Relaxed structures from a DFT study of C on Ge's site at the 30° Shockley partial in Ge (Fd-3m)

They can include metastable forms and reference structures, such as a clean host or a free molecule. Learned potentials proposed many of the starting structures, and made any amorphous part.

The defect in the dipole's cell (CGe575, charge -1, net moment 0.4 μB), relaxed in r2SCAN:
576
Lattice="21.4749 -19.7064 0.976 20.3655 19.7064 -0.8394 0 0 16.0607" pbc="T T T"
Ge 12.514 9.424 -0.336
Ge 28.792 10.203 -0.253
Ge 17.227 6.145 -0.158
Ge 26.495 6.966 -0.197
Ge 26.476 9.41 -0.197
Ge 14.852 10.242 -0.21
Ge 14.877 12.715 -0.185
Ge 17.286 3.686 -0.088
Ge 24.294 3.686 -0.058
Ge 24.195 6.138 -0.134
Ge 19.549 6.959 -0.131
Ge 19.527 9.417 -0.145
Ge 21.847 10.233 -0.143
Ge 21.854 12.692 -0.112
Ge 17.219 13.522 -0.121
Ge 24.17 13.51 -0.14
Ge 24.204 15.967 -0.071
Ge 21.979 2.863 -0.039
Ge 17.276 15.984 -0.038
Ge 19.618 16.81 -0.016
Ge 19.755 -0.414 0.09
Ge 15.201 0.403 0.078
Ge 22.056 0.407 0.067
Ge 12.936 -0.434 0.162
Ge 12.971 -2.906 0.293
Ge 26.89 -2.86 0.26
Ge 29.328 -6.943 0.423
Ge 10.749 -6.312 0.465
Ge 31.663 -6.083 0.528
Ge 10.741 -3.904 0.464
Ge 31.664 -3.586 0.459
Ge 8.422 -7.061 0.6
Ge 6.143 -2.904 0.706
Ge 34.021 -2.797 0.892
Ge 6.2 -0.417 0.88
Ge 3.943 0.423 0.978
Ge 41.287 -0.425 1.113
Ge 39.003 0.422 1.175
Ge 4.224 2.883 1.198
Ge 6.594 3.684 1.277
Ge 34.24 -0.33 1.352
Ge 6.645 6.152 1.367
Ge 34.584 6.21 1.548
Ge 34.458 3.783 1.56
Ge 8.994 6.941 1.58
Ge 11.345 10.274 1.643
Ge 29.991 6.913 1.723
Ge 29.969 9.376 1.734
Ge 9.599 -0.657 1.799
Ge 11.435 2.807 1.756
Ge 13.756 3.669 1.839
Ge 13.712 6.135 1.75
Ge 27.669 6.162 1.793
Ge 16.04 6.961 1.832
Ge 16.029 9.426 1.81
Ge 25.316 10.223 1.821
Ge 25.316 12.672 1.847
Ge 18.468 2.862 1.942
Ge 20.783 3.68 1.946
Ge 27.8 3.722 1.881
Ge 20.718 6.136 1.886
Ge 23.031 6.954 1.874
Ge 23.005 9.408 1.861
Ge 18.358 10.239 1.859
Ge 18.374 12.702 1.89
Ge 20.701 13.518 1.906
Ge 30.09 -0.385 2.008
Ge 25.573 0.418 2.018
Ge 25.491 2.871 1.959
Ge 32.086 3.118 1.992
Ge 20.75 15.977 1.983
Ge 23.074 16.805 1.961
Ge 16.29 -0.422 2.139
Ge 23.269 -0.41 2.063
Ge 11.749 0.381 2.142
Ge 18.59 0.407 2.095
Ge 18.753 -16.812 2.191
Ge 21.076 -15.984 2.168
Ge 21.135 -13.525 2.246
Ge 21.075 -3.686 2.21
Ge 16.421 -2.879 2.228
Ge 23.389 -2.864 2.213
Ge 16.524 -12.686 2.307
Ge 23.462 -12.708 2.262
Ge 16.521 -10.239 2.335
Ge 23.48 -10.245 2.294
Ge 18.833 -9.418 2.294
Ge 25.809 -9.429 2.342
Ge 18.814 -6.964 2.281
Ge 25.801 -6.963 2.321
Ge 21.128 -6.142 2.269
Ge 14.129 -3.718 2.298
Ge 28.088 -3.67 2.312
Ge 14.171 -6.174 2.352
Ge 28.128 -6.138 2.403
Ge 9.582 -3.015 2.437
Ge 30.403 -2.81 2.393
Ge 32.206 0.693 2.377
Ge 30.492 -10.278 2.509
Ge 11.895 -9.475 2.46
Ge 11.881 -7.034 2.485
Ge 32.841 -6.944 2.572
Ge 7.26 -6.231 2.614
Ge 7.279 -3.79 2.658
Ge 35.186 -6.144 2.785
Ge 7.573 0.371 2.804
Ge 35.227 -3.67 2.876
Ge 37.601 -2.888 2.954
Ge 2.826 -0.428 2.979
Ge 0.54 0.416 3.04
Ge 37.882 -0.43 3.175
Ge 35.63 0.426 3.273
Ge 7.796 2.821 3.266
Ge 35.692 2.907 3.449
Ge 10.174 6.079 3.624
Ge 33.374 6.923 3.57
Ge 10.168 3.581 3.69
C 31.106 3.86 3.701
Ge 31.099 5.908 3.689
Ge 12.509 6.939 3.729
Ge 12.514 9.425 3.68
Ge 28.794 10.218 3.735
Ge 29.186 3.041 3.828
Ge 26.514 6.962 3.821
Ge 26.481 9.411 3.815
Ge 14.849 10.248 3.804
Ge 14.87 12.723 3.83
Ge 14.954 2.853 3.89
Ge 17.278 3.679 3.928
Ge 24.272 3.684 3.932
Ge 17.219 6.14 3.857
Ge 24.207 6.139 3.876
Ge 19.543 6.957 3.884
Ge 19.526 9.416 3.868
Ge 21.846 10.234 3.871
Ge 21.86 12.694 3.9
Ge 17.211 13.524 3.901
Ge 24.179 13.512 3.871
Ge 24.225 15.971 3.938
Ge 28.98 0.521 3.99
Ge 21.966 2.861 3.961
Ge 17.263 15.986 3.987
Ge 19.601 16.81 4.006
Ge 19.798 -0.417 4.09
Ge 26.699 -0.346 4.075
Ge 15.075 0.4 4.127
Ge 22.099 0.406 4.065
Ge 22.206 -16.818 4.169
Ge 17.63 -15.97 4.221
Ge 24.548 -15.99 4.192
Ge 17.59 -3.706 4.234
Ge 24.587 -3.664 4.242
Ge 19.895 -2.875 4.205
Ge 12.767 -0.459 4.239
Ge 17.673 -13.515 4.293
Ge 24.615 -13.528 4.273
Ge 19.987 -12.695 4.265
Ge 26.956 -12.716 4.34
Ge 19.997 -10.236 4.296
Ge 22.318 -9.416 4.298
Ge 15.331 -7.003 4.344
Ge 22.304 -6.954 4.284
Ge 17.639 -6.165 4.289
Ge 24.629 -6.131 4.312
Ge 12.972 -2.907 4.314
Ge 26.909 -2.814 4.281
Ge 13.027 -10.33 4.433
Ge 26.984 -10.245 4.363
Ge 15.336 -9.464 4.352
Ge 29.335 -6.944 4.436
Ge 29.324 -9.429 4.488
Ge 10.701 -6.18 4.487
Ge 31.672 -6.085 4.539
Ge 10.684 -3.716 4.495
Ge 31.684 -3.59 4.468
Ge 8.412 -7.038 4.603
Ge 6.185 -2.934 4.711
Ge 6.397 -0.466 4.826
Ge 34.06 -2.819 4.884
Ge 4.094 0.404 4.942
Ge 32.284 0.691 4.909
Ge 41.219 -0.424 5.173
Ge 38.932 0.419 5.246
Ge 4.246 2.874 5.202
Ge 34.427 -0.372 5.255
Ge 32.131 3.117 5.329
Ge 6.608 3.676 5.273
Ge 34.499 3.794 5.427
Ge 6.654 6.147 5.371
Ge 34.596 6.22 5.546
Ge 9 6.939 5.59
Ge 29.982 6.915 5.685
Ge 29.965 9.377 5.7
Ge 11.344 10.274 5.658
Ge 11.403 2.79 5.787
Ge 27.799 3.714 5.815
Ge 13.7 6.124 5.77
Ge 27.666 6.156 5.831
Ge 16.032 6.953 5.847
Ge 16.026 9.421 5.822
Ge 25.315 10.22 5.834
Ge 30.274 -0.348 5.926
Ge 25.483 2.874 5.916
Ge 13.737 3.652 5.86
Ge 20.719 6.138 5.896
Ge 23.032 6.953 5.882
Ge 23.003 9.407 5.873
Ge 18.358 10.234 5.872
Ge 18.378 12.696 5.901
Ge 25.309 12.669 5.866
Ge 20.705 13.517 5.917
Ge 18.472 2.863 5.953
Ge 20.786 3.682 5.955
Ge 20.759 15.976 5.99
Ge 23.084 16.806 5.967
Ge 16.327 -0.424 6.102
Ge 23.239 -0.411 6.104
Ge 18.617 0.408 6.075
Ge 25.532 0.423 6.076
Ge 18.735 -16.814 6.216
Ge 21.063 -15.983 6.194
Ge 21.072 -3.686 6.224
Ge 16.426 -2.881 6.233
Ge 23.384 -2.865 6.227
Ge 21.129 -13.524 6.266
Ge 16.533 -12.678 6.316
Ge 23.456 -12.702 6.281
Ge 16.524 -10.233 6.347
Ge 23.481 -10.239 6.31
Ge 18.835 -9.415 6.307
Ge 18.813 -6.962 6.299
Ge 25.81 -6.953 6.334
Ge 21.126 -6.143 6.285
Ge 14.135 -3.722 6.315
Ge 28.112 -3.648 6.324
Ge 11.576 0.356 6.265
Ge 11.894 -9.481 6.44
Ge 25.812 -9.422 6.358
Ge 11.886 -7.041 6.442
Ge 14.176 -6.178 6.356
Ge 28.142 -6.123 6.411
Ge 30.442 -2.786 6.398
Ge 30.492 -10.28 6.523
Ge 32.836 -6.944 6.591
Ge 7.252 -6.236 6.633
Ge 9.548 -3.003 6.585
Ge 7.256 -3.797 6.707
Ge 35.178 -6.145 6.807
Ge 35.217 -3.671 6.904
Ge 2.892 -0.426 6.936
Ge 7.387 0.408 6.928
Ge 37.579 -2.88 6.98
Ge 0.605 0.417 7.009
Ge 37.731 -0.41 7.239
Ge 9.527 -0.65 7.261
Ge 7.757 2.843 7.301
Ge 35.427 0.456 7.362
Ge 35.571 2.922 7.443
Ge 31.148 3.715 7.604
Ge 10.165 6.083 7.643
Ge 33.428 7.01 7.578
Ge 10.149 3.588 7.714
Ge 31.133 6.164 7.699
Ge 12.503 6.939 7.746
Ge 12.513 9.424 7.694
Ge 28.791 10.204 7.724
Ge 26.495 6.962 7.839
Ge 26.477 9.407 7.828
Ge 14.852 10.242 7.818
Ge 14.877 12.714 7.839
Ge 29.078 0.461 7.947
Ge 14.969 2.852 7.901
Ge 28.872 2.908 7.865
Ge 17.285 3.687 7.94
Ge 24.289 3.687 7.926
Ge 17.226 6.147 7.87
Ge 24.194 6.138 7.892
Ge 19.548 6.959 7.897
Ge 19.526 9.418 7.884
Ge 21.847 10.234 7.887
Ge 21.853 12.692 7.918
Ge 17.219 13.521 7.909
Ge 24.169 13.511 7.888
Ge 21.975 2.863 7.966
Ge 17.277 15.982 7.99
Ge 24.203 15.968 7.958
Ge 19.617 16.81 8.014
Ge 19.754 -0.413 8.116
Ge 26.774 -0.404 8.056
Ge 15.2 0.403 8.107
Ge 22.054 0.408 8.09
Ge 22.22 -16.817 8.177
Ge 17.552 -15.982 8.223
Ge 24.561 -15.992 8.196
Ge 19.893 -2.868 8.22
Ge 12.935 -0.434 8.19
Ge 17.651 -13.525 8.311
Ge 24.621 -13.53 8.281
Ge 19.971 -12.706 8.282
Ge 26.962 -12.724 8.35
Ge 19.988 -10.246 8.31
Ge 22.31 -9.425 8.314
Ge 22.299 -6.965 8.298
Ge 17.641 -6.148 8.306
Ge 24.622 -6.146 8.325
Ge 17.59 -3.692 8.251
Ge 24.571 -3.685 8.254
Ge 12.97 -2.906 8.32
Ge 26.893 -2.857 8.292
Ge 13.051 -10.251 8.448
Ge 26.985 -10.251 8.376
Ge 15.36 -9.429 8.368
Ge 15.335 -6.979 8.362
Ge 29.322 -9.431 8.501
Ge 29.329 -6.945 8.452
Ge 10.749 -6.312 8.488
Ge 10.741 -3.904 8.49
Ge 31.67 -3.59 8.492
Ge 8.421 -7.061 8.601
Ge 31.663 -6.086 8.558
Ge 6.141 -2.903 8.735
Ge 34.038 -2.833 8.92
Ge 6.199 -0.417 8.91
Ge 3.941 0.424 9.008
Ge 41.284 -0.424 9.142
Ge 38.997 0.418 9.202
Ge 4.219 2.883 9.23
Ge 6.591 3.683 9.31
Ge 34.256 -0.385 9.383
Ge 6.643 6.151 9.398
Ge 34.545 3.773 9.526
Ge 34.577 6.21 9.57
Ge 8.993 6.939 9.611
Ge 32.245 2.999 9.702
Ge 29.959 7.007 9.706
Ge 29.947 9.442 9.727
Ge 11.344 10.271 9.673
Ge 9.599 -0.658 9.828
Ge 11.437 2.807 9.788
Ge 13.712 6.135 9.78
Ge 27.667 6.157 9.835
Ge 16.028 9.428 9.841
Ge 25.319 10.225 9.847
Ge 13.759 3.669 9.87
Ge 27.714 3.705 9.884
Ge 20.717 6.137 9.914
Ge 16.041 6.962 9.862
Ge 23.029 6.953 9.901
Ge 23.007 9.408 9.889
Ge 18.359 10.239 9.89
Ge 18.374 12.701 9.921
Ge 25.316 12.673 9.874
Ge 20.701 13.518 9.937
Ge 30.09 -0.391 10.042
Ge 25.556 0.412 10.043
Ge 18.474 2.864 9.967
Ge 25.425 2.868 9.954
Ge 20.791 3.681 9.966
Ge 20.75 15.977 10.014
Ge 23.073 16.805 9.992
Ge 23.257 -0.416 10.088
Ge 18.592 0.41 10.123
Ge 18.719 -16.814 10.205
Ge 21.053 -15.987 10.191
Ge 21.07 -3.689 10.238
Ge 23.382 -2.87 10.24
Ge 16.291 -0.419 10.167
Ge 11.749 0.38 10.172
Ge 21.128 -13.528 10.277
Ge 16.518 -12.686 10.337
Ge 23.457 -12.711 10.293
Ge 23.476 -10.249 10.323
Ge 18.834 -9.419 10.322
Ge 18.813 -6.964 10.31
Ge 21.126 -6.146 10.297
Ge 14.131 -3.712 10.326
Ge 28.085 -3.678 10.343
Ge 16.424 -2.875 10.257
Ge 16.523 -10.236 10.364
Ge 25.806 -9.434 10.372
Ge 25.797 -6.969 10.35
Ge 14.174 -6.166 10.38
Ge 28.126 -6.145 10.432
Ge 30.403 -2.817 10.425
Ge 32.237 0.652 10.384
Ge 30.49 -10.28 10.539
Ge 11.897 -9.462 10.487
Ge 11.884 -7.024 10.511
Ge 9.584 -3.017 10.465
Ge 32.841 -6.949 10.602
Ge 7.264 -6.24 10.633
Ge 7.282 -3.796 10.682
Ge 35.19 -6.162 10.816
Ge 7.573 0.368 10.834
Ge 35.238 -3.695 10.908
Ge 37.605 -2.894 10.986
Ge 2.823 -0.428 11.009
Ge 0.536 0.415 11.07
Ge 37.887 -0.436 11.206
Ge 35.63 0.4 11.306
Ge 7.796 2.82 11.296
Ge 35.678 2.884 11.481
Ge 33.427 7.013 11.6
Ge 10.169 3.58 11.721
Ge 31.098 3.873 11.725
Ge 10.174 6.078 11.654
Ge 31.094 6.28 11.721
Ge 12.514 9.424 11.711
Ge 12.509 6.938 11.76
Ge 26.48 9.418 11.846
Ge 14.85 10.246 11.839
Ge 28.791 10.232 11.765
Ge 14.961 2.855 11.922
Ge 28.869 2.889 11.886
Ge 17.221 6.141 11.888
Ge 24.201 6.139 11.907
Ge 19.544 6.955 11.915
Ge 26.505 6.969 11.85
Ge 19.528 9.416 11.899
Ge 21.85 10.232 11.902
Ge 14.87 12.72 11.867
Ge 21.862 12.692 11.931
Ge 17.212 13.522 11.934
Ge 24.182 13.511 11.901
Ge 28.902 0.419 12.021
Ge 21.958 2.863 11.991
Ge 17.288 3.68 11.96
Ge 24.258 3.685 11.961
Ge 17.263 15.984 12.021
Ge 24.226 15.97 11.967
Ge 19.601 16.809 12.038
Ge 19.799 -0.413 12.12
Ge 26.639 -0.415 12.104
Ge 22.098 0.408 12.095
Ge 22.185 -16.818 12.197
Ge 24.534 -15.992 12.221
Ge 19.899 -2.869 12.235
Ge 15.078 0.401 12.157
Ge 17.614 -15.98 12.256
Ge 17.661 -13.523 12.325
Ge 24.611 -13.53 12.304
Ge 19.977 -12.703 12.295
Ge 19.989 -10.244 12.326
Ge 22.309 -9.428 12.329
Ge 22.291 -6.969 12.315
Ge 24.613 -6.155 12.342
Ge 17.651 -6.149 12.319
Ge 17.596 -3.695 12.264
Ge 24.559 -3.696 12.272
Ge 12.974 -2.905 12.345
Ge 26.873 -2.863 12.31
Ge 12.77 -0.458 12.27
Ge 26.953 -12.719 12.37
Ge 26.981 -10.248 12.394
Ge 15.366 -9.422 12.382
Ge 15.346 -6.972 12.374
Ge 13.067 -10.264 12.463
Ge 29.321 -9.433 12.518
Ge 29.332 -6.949 12.466
Ge 10.702 -6.177 12.517
Ge 10.685 -3.714 12.525
Ge 31.684 -3.598 12.499
Ge 8.41 -7.029 12.633
Ge 31.67 -6.092 12.569
Ge 6.19 -2.945 12.742
Ge 34.071 -2.854 12.914
Ge 6.398 -0.473 12.856
Ge 4.095 0.4 12.972
Ge 32.307 0.648 12.957
Ge 41.219 -0.424 13.205
Ge 4.243 2.872 13.228
Ge 34.441 -0.421 13.287
Ge 38.931 0.417 13.279
Ge 6.606 3.675 13.301
Ge 6.653 6.146 13.401
Ge 34.571 3.781 13.515
Ge 34.586 6.216 13.583
Ge 8.999 6.938 13.62
Ge 32.283 2.991 13.676
Ge 11.344 10.273 13.689
Ge 11.406 2.789 13.817
Ge 13.701 6.123 13.801
Ge 29.954 7.012 13.763
Ge 29.946 9.445 13.769
Ge 30.262 -0.364 13.947
Ge 13.741 3.651 13.89
Ge 27.707 3.708 13.887
Ge 20.72 6.137 13.929
Ge 27.661 6.159 13.852
Ge 16.034 6.952 13.879
Ge 23.032 6.952 13.916
Ge 16.027 9.42 13.855
Ge 23.006 9.406 13.907
Ge 18.359 10.233 13.904
Ge 25.317 10.224 13.867
Ge 18.38 12.695 13.933
Ge 25.31 12.671 13.898
Ge 20.707 13.516 13.947
Ge 18.481 2.865 13.99
Ge 25.42 2.868 13.979
Ge 20.797 3.682 13.997
Ge 20.76 15.976 14.021
Ge 23.086 16.805 13.997
Ge 16.33 -0.42 14.134
Ge 23.228 -0.418 14.138
Ge 18.621 0.41 14.108
Ge 25.517 0.413 14.109
Ge 21.049 -15.986 14.23
Ge 18.714 -16.815 14.26
Ge 21.124 -13.527 14.297
Ge 16.525 -12.681 14.348
Ge 23.452 -12.705 14.312
Ge 23.477 -10.243 14.341
Ge 18.835 -9.417 14.34
Ge 18.811 -6.963 14.33
Ge 21.124 -6.146 14.317
Ge 14.137 -3.716 14.348
Ge 21.066 -3.69 14.256
Ge 16.429 -2.877 14.265
Ge 23.376 -2.872 14.259
Ge 11.577 0.355 14.296
Ge 16.525 -10.233 14.379
Ge 25.808 -9.427 14.39
Ge 25.805 -6.961 14.365
Ge 14.18 -6.169 14.388
Ge 28.137 -6.133 14.442
Ge 28.101 -3.661 14.352
Ge 30.432 -2.798 14.424
Ge 11.898 -9.467 14.476
Ge 11.889 -7.03 14.476
Ge 30.492 -10.281 14.554
Ge 32.835 -6.946 14.623
Ge 9.55 -3.005 14.618
Ge 7.257 -6.246 14.676
Ge 7.259 -3.805 14.743
Ge 35.178 -6.146 14.846
Ge 35.214 -3.671 14.95
Ge 37.578 -2.88 15.013
Ge 2.894 -0.427 14.966
Ge 0.607 0.416 15.04
Ge 7.388 0.406 14.958
Ge 9.528 -0.652 15.292
Ge 37.732 -0.41 15.275
Ge 7.758 2.842 15.328
Ge 35.429 0.46 15.387
Ge 35.581 2.926 15.543
Ge 33.429 7.01 15.619
Ge 10.15 3.588 15.742
Ge 10.165 6.083 15.673
Ge 31.133 6.167 15.726
Ge 31.149 3.719 15.814
Ge 12.504 6.939 15.777
Ge 14.97 2.852 15.933
Ge 28.868 2.904 15.889
Ge 29.075 0.456 15.972
Ge 26.771 -0.407 16.083
Ge 22.224 -16.818 16.206
Ge 24.563 -15.993 16.224
Ge 17.562 -15.981 16.298
Ge 17.653 -13.524 16.344
Ge 24.622 -13.53 16.311
Ge 19.973 -12.705 16.314
Ge 19.989 -10.245 16.343
Ge 22.31 -9.425 16.346
Ge 22.298 -6.965 16.33
Ge 17.641 -6.148 16.338
Ge 17.59 -3.692 16.283
Ge 24.569 -3.686 16.285
Ge 19.894 -2.869 16.254
Ge 26.963 -12.724 16.38
Ge 26.986 -10.25 16.407
Ge 15.36 -9.429 16.398
Ge 15.335 -6.979 16.393
Ge 24.621 -6.147 16.356
Ge 13.051 -10.251 16.48
Ge 29.322 -9.43 16.532
